Relaxed structures from a DFT study of these cases:
- an O vacancy with 2 N in place of 2 O beside it near the interface of amorphous HfO2 on amorphous In3GaZn2O8
- an O vacancy near the interface of amorphous HfO2 on amorphous In3GaZn2O8

They can include metastable forms and reference structures, such as a clean host or a free molecule. Learned potentials proposed many of the starting structures, and made any amorphous part.

A periodic cell (Ga10Hf40In30N2O157Zn20, charge -2), relaxed in r2SCAN:
259
Lattice="11 0 0 0 11 0 0 0 26.6804" pbc="T T T"
O 4.327 5.712 0.303
In 1.737 9.243 0.285
O 5.083 10.975 0.493
O 3.488 8.232 0.705
Ga 0.816 4.071 0.751
O 10.476 5.36 0.86
In 9.606 1.814 0.953
Zn 5.057 1.848 1.077
O 0.442 7.722 1.101
O 6.983 5.275 1.409
Zn 6.907 7.375 1.417
O 8.86 7.316 1.523
O 7.427 9.637 1.462
In 9.624 9.354 1.807
O 0.545 2.596 1.886
O 0.709 10.157 1.914
O 1.925 5.017 2.006
In 4.849 9.482 1.96
In 1.817 0.935 2.112
In 3.669 6.463 2.1
Zn 7.242 0.362 2.344
In 8.873 5.254 2.309
O 3.543 2.144 2.387
Ga 0.752 6.446 2.428
O 9.25 0.373 2.47
O 6.388 2.216 2.519
Zn 5.945 4.083 2.488
O 9.107 3.182 2.722
O 5.393 7.578 2.739
O 3.135 10.384 2.954
Zn 3.018 3.759 3.334
O 2.148 7.311 3.305
O 4.585 4.985 3.466
O 5.792 10.648 3.543
O 10.517 5.856 3.653
Zn 4.305 0.873 3.773
In 1.574 9.213 3.789
Zn 7.761 2.403 3.946
O 10.286 9.028 3.893
In 10.956 3.411 3.958
O 0.711 1.274 4.2
O 7.874 5.588 4.201
In 9.985 0.083 4.524
In 5.768 6.547 4.654
In 9.257 7.335 4.715
O 8.024 0.647 4.907
O 1.846 3.814 4.865
O 7.286 8.039 4.899
In 6.652 9.892 5.333
O 3.543 1.38 5.416
O 7.035 3.063 5.638
O 9.773 3.667 5.64
O 3.879 6.861 5.743
Ga 8.062 4.632 5.829
O 1.898 9.132 5.851
In 1.568 1.413 6.175
In 2.605 5.234 6.218
O 6.298 5.448 6.347
O 4.759 9.69 6.377
O 10.764 0.095 6.513
O 9.894 7.987 6.585
Ga 3.424 8.4 6.624
Ga 4.252 0.422 6.821
Zn 5.473 3.556 6.822
In 7.627 1.399 6.899
Zn 0.332 9.209 6.977
O 7.496 10.332 7.2
O 5.57 1.544 7.406
O 8.784 5.37 7.413
O 0.987 5.581 7.435
O 3.782 4.137 7.489
In 10.541 4.024 7.658
O 2.726 0.416 7.824
O 0.854 2.347 7.941
O 9.071 2.287 8.035
Ga 9.131 7.1 7.961
Zn 6.467 6.026 8.144
O 2.996 8.083 8.447
In 10.348 0.589 8.549
O 6.348 4.031 8.753
O 7.521 7.593 8.759
O 0.543 9.743 8.89
Zn 1.381 6.676 8.984
In 7.032 9.716 9.099
O 10.38 7.014 9.322
Zn 5.4 1.307 9.392
Zn 2.129 2.076 9.38
In 2.656 9.975 9.404
In 4.358 4.459 9.505
O 4.898 10.385 9.628
O 7.269 1.1 9.702
In 8.033 3.275 9.667
O 5.315 6.414 9.742
O 9.091 10.005 9.726
O 9.974 4.23 9.757
O 4.025 2.469 9.936
O 2.682 5.608 10.161
Ga 10.528 8.766 10.276
O 10.389 1.25 10.506
In 3.7 7.394 10.615
O 2.324 0.512 10.722
O 1.353 7.864 10.749
Ga 9.766 5.878 10.854
In 6.958 7.115 11.024
O 7.895 5.266 11.068
O 1.659 2.962 11.192
O 6.611 9.159 11.179
In 8.537 0.492 11.25
O 9.104 7.658 11.35
In 10.571 3.068 11.631
Ga 5.09 10.162 11.593
O 3.486 9.157 11.68
Zn 0.75 0.387 11.77
O 8.41 2.636 11.762
In 3.55 1.977 11.963
In 1.976 4.854 12.021
O 10.852 9.67 12.024
O 4.008 4.107 12.197
O 5.446 0.928 12.264
N 10.767 5.142 12.276
O 5.202 6.847 12.464
Zn 7.607 4.105 12.576
In 1.464 8.387 12.788
O 10.861 1.47 13.122
In 9.171 8.748 13.133
O 8.154 10.695 13.109
Ga 4.823 5.262 13.323
O 2.292 6.497 13.53
O 2.633 0.978 13.575
O 5.202 9.901 13.708
O 6.404 4.416 13.897
O 10.783 7.649 13.924
Zn 5.783 8.061 13.914
O 7.637 7.682 13.993
O 1.376 3.906 14.051
Hf 6.37 0.458 14.217
Hf 0.257 5.705 14.256
Zn 3.384 10.374 14.367
Zn 9.793 0.632 14.597
Hf 1.219 2.032 14.656
O 2.262 8.791 14.774
O 5.226 1.986 15.087
O 4.218 5.337 15.099
O 8.081 0.559 15.411
O 0.472 10.945 15.446
O 10.349 2.454 15.464
Zn 8.105 6.621 15.473
N 9.718 5.522 15.63
Hf 3.078 7.049 15.564
O 4.923 7.976 15.665
Hf 5.705 3.975 15.829
O 1.359 6.07 16.142
O 2.48 2.308 16.221
O 5.884 10.808 16.196
O 3.127 10.732 16.32
O 7.388 2.877 16.441
Hf 9.238 3.652 16.517
O 6.747 5.538 16.498
Hf 1.397 9.74 16.716
Hf 4.331 1.22 16.85
O 7.639 7.989 17.032
Hf 5.782 8.96 17.194
Hf 7.742 0.919 17.334
O 10.649 8.196 17.345
O 4.55 3.434 17.374
Hf 10.775 6.148 17.407
O 2.773 8.101 17.395
O 0.163 4.021 17.587
O 9.478 10.769 17.694
Hf 2.08 3.286 17.926
O 8.92 5.015 18.073
O 9.208 2.198 18.218
O 5.93 1.33 18.322
Hf 7.054 6.135 18.391
Hf 8.999 8.891 18.367
O 5.397 7.458 18.516
O 7.22 10.09 18.517
O 1.282 10.677 18.514
O 4.553 9.982 18.571
O 3.364 1.82 18.679
O 2.423 4.874 19.003
O 0.903 2.155 19.174
Hf 10.497 0.582 19.276
O 6.084 4.769 19.295
Hf 3.601 8.252 19.382
Hf 5.214 3.018 19.465
Hf 10.14 3.703 19.501
O 10.766 5.858 19.517
O 8.423 7.255 19.509
O 1.561 7.785 19.874
O 10.038 9.545 20
Hf 5.933 10.79 20.075
Hf 2.503 0.715 20.152
O 6.819 2.41 20.504
O 8.654 4.525 20.602
Hf 1.614 5.819 20.565
O 9.81 1.966 20.706
O 3.72 6.652 20.652
O 4.517 1.096 20.764
O 2.76 9.774 20.78
O 0.638 0.215 21.048
O 5.155 9.147 20.981
O 0.408 4.026 21.126
O 4.342 3.721 21.167
Hf 9.339 6.331 21.169
Hf 0.728 9.094 21.234
O 7.431 10.695 21.36
O 2.291 1.986 21.754
O 0.094 7.016 21.913
Hf 7.523 3.484 21.972
Hf 0.294 2.164 22.135
O 8.071 7.602 22.088
Hf 4.419 5.54 22.216
O 6.436 5.205 22.366
O 2.287 5.658 22.483
Hf 3.941 9.162 22.621
Hf 4.159 2.195 22.678
Hf 8.232 9.526 22.659
O 1.994 8.583 22.846
O 10.237 9.405 22.808
O 8.876 5.312 23.017
O 4.168 0.073 23.131
O 6.214 2.375 23.233
O 8.943 2.601 23.248
O 4.851 7.375 23.278
O 4.047 4.085 23.622
O 0.612 0.676 23.75
O 0.466 3.257 23.845
Hf 7.274 6.58 23.795
Hf 1.363 6.862 23.796
O 7.286 8.644 24.247
O 8.635 10.915 24.237
O 3.241 1.888 24.595
Hf 9.74 4.208 24.553
Hf 7.544 1.688 24.657
Hf 10.518 10.233 24.714
O 3.802 9.2 24.848
O 6.144 0.186 24.893
O 10.959 5.895 24.88
O 5.788 5.785 24.997
O 2.825 6.293 25.006
O 0.595 8.486 25.238
Hf 4.13 0.131 25.27
Hf 1.18 1.87 25.312
O 8.034 3.507 25.447
O 8.457 6.228 25.425
Hf 3.844 4.279 25.59
Hf 4.503 7.361 25.587
Hf 7.281 9.888 26.075
O 10.842 0.536 26.222
O 10.579 3.086 26.178
O 9.288 9.13 26.195
O 5.29 3.115 26.334
O 2.144 3.522 26.284
Zn 6.736 4.635 26.303
Hf 10.056 7.103 26.336
O 2.383 0.289 26.474
O 6.068 8.261 26.532
O 7.932 0.954 26.603

A periodic cell (Ga10Hf40In30N2O157Zn20, charge +3, net moment 1 μB), relaxed in r2SCAN:
259
Lattice="11 0 0 0 11 0 0 0 26.6804" pbc="T T T"
O 7.904 0.933 0.028
O 4.384 5.72 0.349
In 1.73 9.252 0.292
O 5.081 0.005 0.54
O 3.475 8.245 0.738
Ga 0.848 4.081 0.751
O 10.515 5.393 0.925
In 9.64 1.831 0.957
Zn 5.018 1.888 1.063
O 0.392 7.79 1.154
O 7.001 5.311 1.435
Zn 6.919 7.397 1.463
O 7.447 9.61 1.496
O 8.855 7.336 1.624
In 9.664 9.376 1.805
O 0.569 2.619 1.923
O 0.725 10.201 1.949
In 1.861 0.954 2.045
O 1.94 5.037 2.011
In 4.827 9.492 1.966
Zn 7.2 0.435 2.125
In 3.657 6.486 2.111
In 8.881 5.247 2.337
O 3.551 2.172 2.4
Zn 5.913 4.119 2.444
Ga 0.735 6.45 2.424
O 9.212 0.385 2.471
O 6.385 2.259 2.51
O 9.114 3.182 2.76
O 5.384 7.604 2.772
O 3.141 10.411 2.982
Zn 3.012 3.787 3.326
O 2.126 7.317 3.318
O 4.59 5.004 3.485
O 5.83 10.711 3.484
O 10.512 5.881 3.679
Zn 4.312 0.892 3.771
In 1.575 9.227 3.77
Zn 7.726 2.375 3.94
O 10.286 9.078 3.909
In 10.966 3.412 3.959
O 0.681 1.292 4.23
O 7.884 5.622 4.232
In 9.958 0.118 4.516
In 5.759 6.569 4.652
In 9.239 7.37 4.665
O 1.838 3.865 4.849
O 7.272 8.064 4.929
O 8.022 0.684 4.951
In 6.649 9.94 5.286
O 3.523 1.414 5.399
O 9.784 3.656 5.645
O 7.048 3.074 5.656
Ga 8.095 4.627 5.817
O 3.87 6.887 5.753
O 1.879 9.169 5.83
In 1.551 1.374 6.173
In 2.598 5.266 6.2
O 6.27 5.427 6.328
O 4.742 9.725 6.309
O 10.723 0.085 6.511
O 9.896 7.975 6.537
Ga 3.409 8.44 6.607
Ga 4.241 0.444 6.793
Zn 5.482 3.569 6.786
In 7.628 1.426 6.957
Zn 0.318 9.202 6.968
O 7.442 10.363 7.181
O 5.545 1.59 7.37
O 8.766 5.363 7.413
O 3.808 4.169 7.45
O 1.006 5.555 7.461
In 10.53 4.021 7.666
O 2.71 0.411 7.786
O 0.837 2.344 7.916
Ga 9.086 7.122 7.899
O 9.064 2.341 8.087
Zn 6.452 6.022 8.122
O 2.97 8.115 8.427
In 10.328 0.582 8.534
O 6.33 4.024 8.713
O 7.484 7.608 8.699
O 0.533 9.742 8.88
Zn 1.328 6.638 9.021
In 7.006 9.723 9.071
O 10.316 7.021 9.27
Zn 5.376 1.325 9.373
Zn 2.088 2.114 9.363
In 2.645 10.016 9.39
In 4.363 4.454 9.498
O 4.877 10.408 9.579
O 7.247 1.127 9.653
In 7.981 3.324 9.729
O 5.287 6.414 9.683
O 9.062 10.015 9.701
O 10.052 4.26 9.806
O 3.971 2.471 9.886
O 2.682 5.591 10.197
Ga 10.496 8.769 10.249
O 10.402 1.218 10.48
In 3.677 7.4 10.528
O 2.282 0.574 10.702
O 1.242 7.778 10.741
Ga 9.669 5.897 10.75
O 7.833 5.269 10.96
In 6.914 7.119 10.991
O 6.577 9.151 11.12
In 8.503 0.54 11.222
O 1.613 3.087 11.168
O 9.081 7.649 11.335
In 10.573 3.014 11.581
O 3.422 9.164 11.552
Ga 5.065 10.146 11.556
O 8.433 2.682 11.743
Zn 0.735 0.357 11.776
In 3.585 1.929 11.93
O 10.821 9.661 12.002
O 4.164 4.032 12.137
In 2.206 4.818 12.124
O 5.446 0.901 12.198
O 5.195 6.834 12.404
N 10.161 5.133 12.52
In 1.414 8.396 12.744
Zn 8.188 4.379 12.765
O 10.825 1.468 13.089
In 9.112 8.767 13.112
O 8.119 10.705 13.055
Ga 5.113 5.172 13.198
O 2.192 6.479 13.434
O 2.602 1.008 13.542
O 5.14 9.897 13.637
O 1.176 3.94 13.844
O 6.648 4.391 13.855
O 7.565 7.695 13.929
O 10.729 7.659 13.912
Zn 5.715 8.069 13.881
Hf 6.344 0.438 14.201
Hf 0.175 5.756 14.331
Zn 3.357 10.398 14.355
Zn 9.726 0.681 14.562
Hf 1.163 2.022 14.641
O 2.271 8.77 14.694
O 4.281 5.299 14.894
O 5.202 1.968 15.034
O 8.052 0.467 15.396
N 9.415 5.409 15.378
Hf 3.115 6.983 15.39
O 0.469 10.996 15.368
O 10.337 2.451 15.462
Zn 7.948 6.655 15.465
O 4.872 7.975 15.656
Hf 5.759 3.95 15.767
O 1.401 5.988 16.023
O 2.413 2.422 16.187
O 5.824 10.779 16.157
O 3.083 10.763 16.297
O 7.415 2.83 16.408
O 6.633 5.553 16.518
Hf 9.251 3.678 16.572
Hf 1.344 9.793 16.653
Hf 4.336 1.241 16.828
O 7.654 7.959 16.992
Hf 5.804 8.938 17.185
Hf 7.757 0.89 17.321
O 4.618 3.418 17.334
O 2.574 7.864 17.355
O 10.789 8.214 17.352
O 0.131 4.116 17.588
O 9.481 10.702 17.668
Hf 2.016 3.331 17.905
Hf 0.906 6.597 17.928
O 9.23 2.122 18.226
O 8.709 4.819 18.157
O 5.919 1.282 18.303
Hf 9.037 8.801 18.319
Hf 7.049 6.047 18.419
O 5.352 7.43 18.485
O 4.512 9.918 18.528
O 7.222 10.038 18.494
O 1.265 10.692 18.461
O 3.34 1.869 18.651
O 2.252 5.144 18.822
O 0.879 2.163 19.127
Hf 10.475 0.576 19.245
O 6.006 4.784 19.399
Hf 3.68 8.187 19.447
Hf 5.215 2.992 19.459
Hf 10.108 3.729 19.473
O 8.366 7.238 19.517
O 10.741 5.886 19.567
O 1.535 7.688 19.731
O 10.057 9.472 19.968
Hf 5.913 10.737 20.036
Hf 2.494 0.685 20.097
O 6.812 2.38 20.497
O 4.501 1.047 20.724
O 9.818 1.978 20.709
O 8.697 4.531 20.695
O 3.645 6.601 20.735
O 2.704 9.719 20.745
Hf 1.57 5.744 20.759
O 5.088 9.069 20.928
O 0.62 0.192 21.015
O 0.494 3.992 21.086
O 4.28 3.691 21.159
Hf 9.316 6.366 21.166
Hf 0.701 9.088 21.223
O 7.363 10.646 21.368
O 2.289 1.922 21.731
O 0.141 6.988 21.912
Hf 7.514 3.443 21.965
Hf 0.305 2.12 22.119
O 8.046 7.619 22.116
Hf 4.444 5.485 22.261
O 6.451 5.173 22.398
O 2.291 5.62 22.623
Hf 3.916 9.132 22.627
Hf 4.146 2.146 22.667
Hf 8.206 9.534 22.684
O 1.974 8.571 22.845
O 10.224 9.415 22.801
O 4.203 0.033 23.13
O 8.904 5.37 23.08
O 6.207 2.345 23.248
O 8.904 2.601 23.283
O 4.829 7.366 23.3
O 4.066 4.038 23.65
O 0.605 0.663 23.746
O 0.45 3.238 23.833
Hf 7.288 6.569 23.81
Hf 1.374 6.882 23.881
O 7.274 8.636 24.286
O 8.611 10.916 24.291
O 3.216 1.828 24.573
Hf 9.744 4.194 24.551
Hf 7.51 1.711 24.694
Hf 10.512 10.242 24.716
O 6.138 0.181 24.938
O 10.951 5.9 24.928
O 3.77 9.19 24.873
O 5.778 5.785 25.004
O 2.823 6.309 25.106
Hf 4.131 0.115 25.279
Hf 1.19 1.884 25.294
O 0.595 8.497 25.265
O 8.073 3.487 25.523
O 8.42 6.244 25.506
Hf 3.878 4.302 25.616
Hf 4.514 7.37 25.603
Hf 7.293 9.868 26.061
O 10.846 0.554 26.228
O 10.618 3.119 26.21
O 9.297 9.132 26.233
O 5.33 3.124 26.329
O 2.188 3.499 26.304
Zn 6.785 4.686 26.308
Hf 10.043 7.098 26.363
O 2.393 0.3 26.531
O 6.057 8.291 26.599

A periodic cell (Ga10Hf40In30N2O157Zn20, charge +3, net moment 1 μB), relaxed in r2SCAN:
259
Lattice="11 0 0 0 11 0 0 0 26.6804" pbc="T T T"
O 7.899 0.934 0.024
O 4.381 5.722 0.35
In 1.728 9.252 0.288
O 5.082 0.002 0.535
Ga 0.844 4.083 0.747
O 3.471 8.244 0.738
O 10.511 5.393 0.921
In 9.634 1.832 0.952
Zn 5.02 1.883 1.063
O 0.39 7.788 1.15
O 6.999 5.311 1.431
Zn 6.915 7.396 1.463
O 7.444 9.612 1.496
O 8.851 7.336 1.617
In 9.66 9.376 1.8
O 0.57 2.619 1.918
O 0.721 10.2 1.943
In 1.86 0.953 2.038
O 1.938 5.038 2.007
In 4.824 9.49 1.962
Zn 7.198 0.434 2.129
In 3.656 6.487 2.113
In 8.879 5.246 2.334
O 3.552 2.166 2.401
Zn 5.912 4.118 2.44
Ga 0.732 6.45 2.42
O 9.211 0.386 2.464
O 6.389 2.26 2.505
O 9.116 3.181 2.753
O 5.382 7.604 2.773
O 3.137 10.409 2.977
Zn 3.014 3.785 3.316
O 2.122 7.316 3.317
O 4.591 5.003 3.485
O 5.821 10.71 3.479
O 10.507 5.885 3.672
Zn 4.3 0.884 3.78
In 1.569 9.227 3.762
Zn 7.728 2.381 3.935
In 10.975 3.406 3.95
O 10.283 9.078 3.902
O 0.687 1.285 4.222
O 7.878 5.617 4.229
In 9.957 0.119 4.505
In 5.762 6.563 4.654
In 9.24 7.368 4.661
O 1.844 3.866 4.838
O 8.015 0.675 4.933
O 7.273 8.06 4.921
In 6.639 9.931 5.274
O 3.525 1.401 5.415
O 9.789 3.66 5.627
O 7.048 3.075 5.652
O 3.874 6.894 5.741
Ga 8.099 4.626 5.814
O 1.882 9.187 5.822
In 1.552 1.343 6.17
In 2.611 5.263 6.187
O 6.278 5.433 6.342
O 4.742 9.73 6.31
O 10.72 0.082 6.498
O 9.9 7.973 6.531
Ga 3.409 8.447 6.596
Ga 4.245 0.444 6.82
Zn 5.492 3.576 6.798
In 7.62 1.405 6.931
Zn 0.317 9.204 6.957
O 7.428 10.35 7.175
O 5.549 1.6 7.383
O 8.783 5.357 7.405
O 1.015 5.567 7.436
O 3.819 4.18 7.456
In 10.555 4.022 7.637
O 2.717 0.409 7.817
O 0.846 2.339 7.902
Ga 9.109 7.112 7.9
O 9.079 2.312 8.025
Zn 6.46 6.029 8.141
O 2.983 8.119 8.412
In 10.332 0.586 8.528
O 6.337 4.038 8.733
O 7.51 7.592 8.706
O 0.528 9.757 8.865
Zn 1.379 6.704 8.966
In 7 9.688 9.061
Zn 2.113 2.085 9.337
O 10.361 7.028 9.255
Zn 5.388 1.338 9.39
In 2.638 9.991 9.423
In 4.358 4.471 9.508
O 4.903 10.422 9.578
O 7.263 1.16 9.663
In 8.02 3.296 9.651
O 5.325 6.416 9.731
O 9.057 10.011 9.681
O 9.998 4.23 9.759
O 3.981 2.486 9.905
O 2.685 5.639 10.139
Ga 10.504 8.78 10.241
O 10.373 1.223 10.482
In 3.716 7.405 10.585
O 2.277 0.579 10.705
Ga 9.729 5.903 10.734
O 1.305 7.874 10.708
O 7.896 5.268 11.03
O 1.591 3.067 11.128
In 6.941 7.113 11.06
O 6.586 9.156 11.129
In 8.5 0.495 11.213
O 9.097 7.657 11.308
In 10.556 3.031 11.576
O 3.455 9.199 11.551
Ga 5.083 10.182 11.559
O 8.437 2.667 11.733
Zn 0.728 0.373 11.783
In 3.548 1.977 11.95
In 2.029 4.896 12.02
O 10.817 9.668 12.009
O 4.026 4.097 12.138
O 5.437 0.945 12.218
N 10.754 5.285 12.235
O 5.161 6.852 12.431
Zn 7.658 4.129 12.587
In 1.412 8.376 12.748
O 10.821 1.499 13.086
In 9.127 8.751 13.104
O 8.132 10.706 13.07
Ga 4.867 5.234 13.277
O 2.299 6.511 13.447
O 2.588 0.999 13.54
O 5.14 9.915 13.64
O 1.282 3.905 13.931
O 6.424 4.409 13.878
O 10.73 7.577 13.852
O 7.561 7.676 13.886
Zn 5.717 8.092 13.889
Hf 6.325 0.456 14.224
Hf 0.233 5.674 14.315
Zn 3.343 10.395 14.35
Zn 9.712 0.684 14.544
Hf 1.166 2.022 14.654
O 2.221 8.799 14.711
O 4.2 5.309 15.019
O 5.178 1.97 15.075
N 9.403 5.348 15.258
O 8.035 0.507 15.398
Zn 7.952 6.627 15.425
Hf 3.092 7.027 15.423
O 0.427 10.974 15.366
O 10.329 2.438 15.471
O 4.866 8 15.654
Hf 5.707 3.954 15.823
O 1.358 6.037 16.014
O 2.405 2.365 16.224
O 5.816 10.778 16.165
O 3.071 10.742 16.299
O 7.393 2.855 16.423
O 6.637 5.56 16.503
Hf 9.245 3.685 16.554
Hf 1.313 9.801 16.655
Hf 4.304 1.214 16.852
O 7.66 7.957 16.972
Hf 5.809 8.939 17.188
Hf 7.746 0.907 17.327
O 4.545 3.433 17.371
O 2.564 7.872 17.377
O 10.78 8.227 17.357
O 0.139 4.128 17.57
O 9.468 10.716 17.672
Hf 2.031 3.332 17.912
Hf 0.889 6.6 17.936
O 8.728 4.85 18.129
O 9.221 2.138 18.224
O 5.91 1.291 18.309
Hf 9.027 8.811 18.318
Hf 7.056 6.053 18.407
O 5.349 7.434 18.484
O 4.507 9.926 18.527
O 7.215 10.041 18.495
O 1.252 10.709 18.467
O 3.331 1.855 18.675
O 2.241 5.159 18.823
O 0.87 2.183 19.133
Hf 10.468 0.588 19.245
O 6.015 4.777 19.372
Hf 3.671 8.192 19.444
Hf 5.206 2.994 19.471
Hf 10.111 3.739 19.459
O 8.358 7.248 19.515
O 10.732 5.893 19.568
O 1.522 7.694 19.739
O 10.05 9.479 19.969
Hf 5.906 10.741 20.041
Hf 2.483 0.685 20.116
O 6.806 2.383 20.505
O 4.497 1.048 20.739
O 9.809 1.992 20.706
O 8.684 4.537 20.672
O 3.64 6.61 20.736
O 2.696 9.72 20.748
Hf 1.564 5.752 20.762
O 5.08 9.075 20.929
O 0.607 0.199 21.021
O 0.481 4.004 21.088
O 4.27 3.7 21.159
Hf 9.308 6.366 21.163
Hf 0.689 9.091 21.224
O 7.359 10.647 21.368
O 2.281 1.931 21.741
O 0.132 6.99 21.915
Hf 7.521 3.448 21.963
Hf 0.292 2.13 22.12
O 8.04 7.618 22.116
Hf 4.437 5.492 22.264
O 6.444 5.175 22.392
O 2.287 5.625 22.624
Hf 3.909 9.134 22.628
Hf 4.142 2.15 22.671
Hf 8.199 9.534 22.685
O 1.967 8.575 22.846
O 10.216 9.415 22.802
O 4.192 0.034 23.133
O 8.895 5.359 23.07
O 6.206 2.352 23.247
O 8.908 2.599 23.282
O 4.825 7.369 23.301
O 0.597 0.668 23.746
O 4.062 4.042 23.651
O 0.448 3.245 23.835
Hf 7.281 6.569 23.808
Hf 1.369 6.885 23.882
O 7.267 8.635 24.286
O 8.606 10.916 24.29
O 3.214 1.832 24.576
Hf 9.739 4.198 24.552
Hf 7.507 1.711 24.69
Hf 10.507 10.245 24.715
O 6.133 0.182 24.933
O 10.946 5.902 24.925
O 3.763 9.191 24.875
O 5.773 5.786 25.003
O 2.818 6.311 25.108
Hf 4.126 0.116 25.279
Hf 1.185 1.886 25.292
O 0.589 8.499 25.263
O 8.068 3.487 25.52
O 8.419 6.239 25.498
Hf 3.874 4.304 25.618
Hf 4.51 7.372 25.604
Hf 7.286 9.87 26.061
O 10.842 0.556 26.227
O 10.613 3.12 26.208
O 9.291 9.133 26.23
O 5.324 3.126 26.332
O 2.184 3.501 26.302
Zn 6.78 4.684 26.307
Hf 10.038 7.1 26.361
O 2.39 0.301 26.53
O 6.052 8.292 26.601
